Relaxed structures: amorphous Hf79Lu21 oxide

A learned potential made each cell by melting and quenching, and DFT then relaxed it at 0 K.

A cell of the glass, with its volume free (Hf27Lu6O63), relaxed in r2SCAN+rVV10:
96
Lattice="10.6427 0 0 0 10.6427 0 0 0 10.6427" pbc="T T T"
O 2.077 0.616 0.065
Hf 6.737 1.251 0.182
O 6.732 3.378 0.181
O 4.575 8.764 0.367
O 6.4 6.478 0.509
Hf 0.73 9.685 0.463
O 1.878 3.253 0.583
O 9.733 2.778 0.775
Hf 10.059 6.732 0.804
Hf 2.357 5.194 1.231
O 4.323 3.879 1.285
O 8.715 5.25 1.388
Lu 3.289 1.747 1.474
O 7.86 0.988 1.782
O 1.794 8.755 1.969
O 10.234 10.33 2.237
O 8.916 7.658 2.308
O 0.639 5.966 2.366
Hf 7.324 6.392 2.414
O 3.672 6.465 2.423
Hf 4.236 8.429 2.352
Hf 9.809 1.724 2.469
Lu 8.089 9.593 2.561
O 3.68 10.407 2.611
O 6.24 8.195 2.76
O 1.291 1.338 2.943
O 6.46 4.75 3.087
O 2.513 4.389 3.19
Hf 4.659 4.007 3.35
O 10.517 3.484 3.461
Hf 1.767 10.011 3.54
O 3.613 2.252 3.566
O 8.676 1.85 4.085
Hf 10.388 5.437 4.103
O 8.435 5.532 4.113
O 5.998 2.632 4.235
Hf 1.727 2.877 4.293
O 3.323 8.33 4.315
Lu 2.675 6.259 4.498
Hf 7.631 3.675 4.712
O 8.162 9.825 4.676
O 0.673 7.17 4.8
O 0.311 10.085 5.018
O 4.271 4.938 5.099
Lu 4.692 1.181 5.152
O 2.841 10.62 5.267
O 1.232 4.618 5.377
O 5.45 9.89 5.623
Hf 9.111 0.689 5.764
O 0.281 1.982 5.88
O 2.801 2.418 6.051
O 5.719 7.395 6.118
O 8.822 7.637 6.174
Hf 7.15 8.88 6.218
O 6.623 4.485 6.263
Hf 0.099 8.331 6.282
Hf 3.889 8.761 6.284
O 8.181 2.431 6.388
O 9.548 4.85 6.46
O 3.284 6.784 6.743
Hf 1.517 0.418 6.785
Hf 5.059 5.683 6.857
O 1.942 8.98 7
O 5.223 1.947 7.075
Hf 0.487 3.727 7.135
O 7.776 10.534 7.117
O 10.288 10.269 7.351
Hf 6.846 2.894 7.764
Hf 8.821 6.238 7.776
O 0.13 6.947 7.795
Hf 3.424 2.647 7.893
O 3.228 0.519 8.011
O 2.22 4.41 7.98
O 1.357 2.014 8.213
O 7.623 8.082 8.325
O 4.738 8.954 8.366
O 4.936 3.921 8.515
O 7.578 4.608 8.612
O 5.484 6.38 8.737
Lu 2.118 6.714 8.776
O 10.146 3.59 8.978
Lu 8.758 10.022 9.026
O 7.723 1.618 9.149
Hf 6.066 8.051 9.721
Hf 3.592 10.066 9.687
O 9.159 6.056 9.752
O 2.044 8.788 9.764
O 10.235 0.488 10.144
Hf 0.586 2.223 10.081
Hf 8.609 4.144 10.328
Hf 5.313 4.918 10.299
O 3.523 5.793 10.308
O 7.067 9.833 10.447
O 1.057 6.039 10.531
O 9.892 8.532 10.481
O 4.737 1.035 10.595

A cell of the glass, with its volume free (Hf27Lu8O66), relaxed in r2SCAN+rVV10:
101
Lattice="10.9198 0 0 0 10.9198 0 0 0 10.9198" pbc="T T T"
O 0.068 0.949 0.082
O 3.483 7.088 0.363
Hf 1.608 7.939 0.366
O 5.49 3.973 0.707
Hf 9.481 6 0.762
O 6.608 9.684 1.213
Hf 1.759 0.796 1.299
O 0.967 9.62 1.285
O 0.368 6.58 1.361
Lu 9.761 2.397 1.461
O 6.048 7.194 1.463
O 8.685 0.477 1.677
O 3.571 1.694 1.722
O 8.812 4.445 1.737
O 8.526 7.616 1.715
Lu 9.714 9.459 1.712
Hf 5.069 0.199 1.899
O 3.359 10.12 1.898
O 2.974 5.067 1.973
O 0.937 2.543 2.056
Hf 4.138 3.528 2.151
Hf 4.261 6.629 2.25
O 2.513 7.68 2.551
O 6.147 1.878 2.715
Lu 7.274 3.852 3.044
Hf 6.896 8.41 3.065
O 1.333 0.456 3.33
Hf 1.972 9.477 3.275
O 5.287 4.865 3.357
O 8.786 2.313 3.487
Lu 1.067 6.281 3.52
O 6.031 10.26 3.532
Hf 7.664 0.63 3.572
O 0.164 8.505 3.564
O 8.672 9.718 3.622
O 5.109 7.701 3.852
O 3.255 3.334 4.004
Hf 1.419 2.44 4.095
O 0.531 4.304 4.103
O 3.073 6.294 4.776
O 7.913 7.711 4.832
O 3.266 9.834 4.814
O 8.018 4.555 4.905
O 10.367 6.435 5.027
Hf 4.198 4.687 5.203
Hf 9.818 8.464 5.189
O 10.9 10.571 5.442
O 2.579 1.42 5.532
O 10.867 2.349 5.505
O 7.553 0.758 5.609
Hf 10.023 4.425 5.568
Hf 3.908 8.061 5.581
O 5.438 2.995 5.867
O 1.749 8.512 6.056
Hf 1.784 10.604 6.209
Hf 9.535 1.007 6.265
O 5.667 5.561 6.392
O 5.642 8.731 6.382
O 2.951 3.924 6.642
Hf 7.052 3.954 6.632
O 8.865 9.863 6.575
Lu 7.116 7.112 6.72
O 8.785 2.904 6.772
Hf 3.999 1.979 6.955
Hf 6.849 10.241 7.104
O 8.493 5.521 7.346
O 10.302 7.798 7.323
O 5.184 0.406 7.438
O 0.012 4.625 7.378
O 3.464 7.448 7.515
O 2.671 0.592 7.868
Hf 1.446 8.085 8.039
O 0.745 10.03 8.057
O 10.059 1.052 8.212
Hf 1.995 4.391 8.317
O 7.532 8.497 8.303
O 6.996 3.66 8.637
Hf 10.003 6.168 8.578
Lu 9.496 9.489 8.675
O 7.601 0.177 8.768
O 4.219 2.76 8.776
O 1.255 6.211 8.783
Lu 9.223 3.056 8.934
O 1.091 2.853 9.096
Hf 1.021 0.897 9.201
O 3.628 5.206 9.269
Hf 4.193 7.224 9.408
Lu 4.254 10.727 9.386
O 2.642 8.75 9.597
Hf 5.374 4.221 9.695
O 5.971 6.284 9.669
O 5.364 8.889 9.762
O 0.076 8.064 9.873
O 8.602 6.814 10.046
O 10.03 4.74 10.102
O 2.58 0.532 10.426
Hf 7.026 8.02 10.634
O 8.416 2.196 10.668
O 8.63 9.53 10.658
Hf 7.55 0.391 10.776
O 5.55 0.715 10.882

A cell of the glass, with its volume free (Hf27Lu6O63), relaxed in r2SCAN+rVV10:
96
Lattice="10.7085 0 0 0 10.7085 0 0 0 10.7085" pbc="T T T"
O 9.56 3.264 0.241
Hf 7.893 4.391 0.484
Hf 2.393 6.304 0.503
O 7.968 0.04 0.669
Hf 5.682 6.751 0.757
O 10.07 8.325 0.79
O 0.632 5.262 0.868
Hf 2.627 2.704 0.952
O 7.192 8.164 0.971
Lu 1.212 9.766 1.013
Lu 5.903 1.634 1.33
O 3.024 4.571 1.603
O 6.291 4.971 1.723
Hf 10.172 6.583 1.799
O 4.089 7.22 1.778
Hf 8.704 9.313 1.915
O 1.853 1.206 1.988
O 1.502 7.5 2.034
O 8.811 4.895 2.294
O 3.098 9.784 2.341
O 10.395 10.239 2.521
O 4.132 2.327 2.565
O 9.849 2.227 2.963
O 6.996 2.413 3.135
O 8.94 7.787 3.33
Hf 3.013 8.02 3.389
O 7.523 10.067 3.45
Hf 3.565 4.208 3.495
Hf 3.14 0.736 3.585
Hf 7.113 4.523 3.622
Hf 10.278 3.966 3.738
O 10.673 5.996 3.667
O 1.609 3.96 3.819
Hf 10.33 0.713 4.13
O 3.515 6.129 4.164
O 6.727 6.406 4.201
O 5.113 0.709 4.622
Hf 7.109 1.031 4.633
O 5.356 4.196 4.645
Hf 7.36 8.291 4.663
O 1.468 0.671 4.78
O 1.519 7.979 4.773
O 3.271 9.738 4.836
O 8.617 4.307 4.92
O 3.272 2.692 5.004
O 5.303 8.267 5.094
Hf 10.389 7.248 5.219
O 10.166 9.48 5.152
O 10.693 2.944 5.523
O 8.919 1.032 5.575
Lu 5.055 6.223 5.671
Hf 1.76 3.744 5.999
Hf 1.456 9.653 6.004
O 6.995 9.948 6
O 6.819 2.416 6.149
O 0.902 5.597 6.176
O 8.516 7.541 6.152
Hf 4.878 9.98 6.176
Hf 4.863 2.84 6.302
Lu 8.892 3.015 6.717
O 3.775 4.648 6.795
O 4.226 1.071 7.023
O 0.303 8.108 7.097
O 3.006 9.091 7.224
Lu 9.071 9.712 7.167
O 6.474 5.695 7.328
O 0.397 0.021 7.402
O 1.943 2.648 7.586
Lu 1.885 6.798 7.599
O 4.072 6.957 7.89
O 9.398 4.867 7.971
O 5.171 3.119 8.338
O 5.407 9.968 8.261
Hf 8.083 6.315 8.432
O 9.984 2.376 8.582
Hf 4.938 5.147 8.6
O 8.139 8.287 8.72
O 8.074 0.26 8.772
Hf 1.127 1.268 8.762
Hf 3.829 8.799 9.05
Hf 4.644 1.182 9.056
O 1.55 5.655 9.307
O 2.877 0.216 9.368
Hf 10.682 4.372 9.655
O 6.702 5.518 9.83
O 5.466 8.041 9.907
Hf 6.953 9.526 9.893
O 1.409 2.917 10.133
Hf 8.994 1.416 10.196
O 2.338 8.183 10.218
O 4.184 5.741 10.339
O 9.143 5.81 10.333
O 0.05 0.415 10.357
O 5.475 0.08 10.594
O 7.173 2.584 10.638
O 4.274 2.352 10.676

A cell of the glass, with its volume free (Hf27Lu8O66), relaxed in r2SCAN+rVV10:
101
Lattice="10.8809 0 0 0 10.8809 0 0 0 10.8809" pbc="T T T"
O 8.046 0.971 0.345
O 5.542 0.651 0.383
O 3.485 2.78 0.379
O 0.714 3.415 0.412
Hf 6.763 7.782 0.573
O 8.969 3.474 0.76
O 2.826 10.831 0.84
Lu 4.821 4.393 0.866
O 10.869 8.944 0.898
Hf 9.282 10.286 0.86
O 10.685 0.975 1.005
O 8.316 6.425 1.054
O 5.39 9.145 1.144
O 0.377 6.441 1.218
Hf 4.134 1.301 1.643
Hf 10.531 4.641 1.624
Hf 7.409 2.416 1.663
O 2.955 7.216 2.145
O 7.942 9.036 2.167
O 6.692 4.301 2.29
Hf 1.238 8.034 2.294
Hf 1.072 0.539 2.41
O 6.067 7.127 2.44
O 5.636 2.162 2.631
O 9.981 10.494 2.915
O 3.949 4.169 2.998
O 2.743 1.549 3.132
O 1.017 4.377 3.098
Hf 5.913 9.13 3.136
Hf 7.557 5.873 3.174
O 4.571 10.586 3.221
O 8.358 1.857 3.261
O 9.386 5.016 3.273
O 1.787 9.794 3.315
Lu 4.021 6.281 3.658
O 10.773 7.614 3.719
O 0.456 1.779 3.899
Hf 9.162 8.854 4.064
Hf 2.32 3.321 4.179
Hf 5.642 3.37 4.338
O 5.941 5.553 4.536
O 4.727 8.201 4.546
O 7.257 9.915 4.489
Hf 9.592 1.072 4.57
O 8.186 7.143 4.704
Hf 3.175 10.593 4.695
Lu 0.021 5.57 4.85
O 2.432 5.887 4.954
O 5.607 1.482 5.245
O 7.335 3.774 5.358
O 9.876 10.117 5.408
O 4.029 3.625 5.577
O 2.563 1.348 5.716
O 2.5 9.095 5.845
O 1.276 3.788 5.871
O 8.163 1.085 6.18
Hf 6.586 10.768 6.165
O 4.55 10.375 6.361
O 10.163 2.069 6.471
Lu 7.058 5.953 6.46
O 0.227 6.901 6.526
Hf 4.317 8.296 6.497
O 9.479 4.78 6.62
O 6.443 8.618 6.808
Lu 2.851 5.137 6.89
Hf 8.204 3.093 7.006
Lu 4.36 1.722 7.086
Hf 1.183 2.059 7.082
O 5.04 6.385 7.367
Lu 0.95 8.698 7.383
O 0.74 0.076 7.484
O 6.301 2.16 7.737
O 2.91 7.399 7.747
O 9.449 9.15 7.692
Hf 9.588 0.238 7.78
O 2.919 2.966 8.061
O 7.243 4.506 8.06
Hf 10.404 5.855 8.091
O 7.405 10.693 8.303
Hf 7.667 8.634 8.44
O 1.282 4.962 8.469
O 8.329 6.752 8.478
O 8.653 2.204 8.879
O 4.691 0.398 8.951
O 0.621 2.359 9.012
O 0.168 7.575 9.131
Hf 4.263 6.889 9.343
Hf 6.554 1.329 9.544
O 5.833 8.425 9.586
O 9.915 0.086 9.761
Hf 2.129 3.641 9.851
Lu 7.71 4.865 10.077
O 3.472 5.198 10.104
O 9.88 5.328 10.071
O 3.226 8.346 10.125
Hf 10.065 2.122 10.384
O 8.408 8.737 10.491
Hf 4.269 9.969 10.488
O 5.891 6.073 10.642
O 6.387 3.157 10.679
Hf 10.015 7.307 10.75
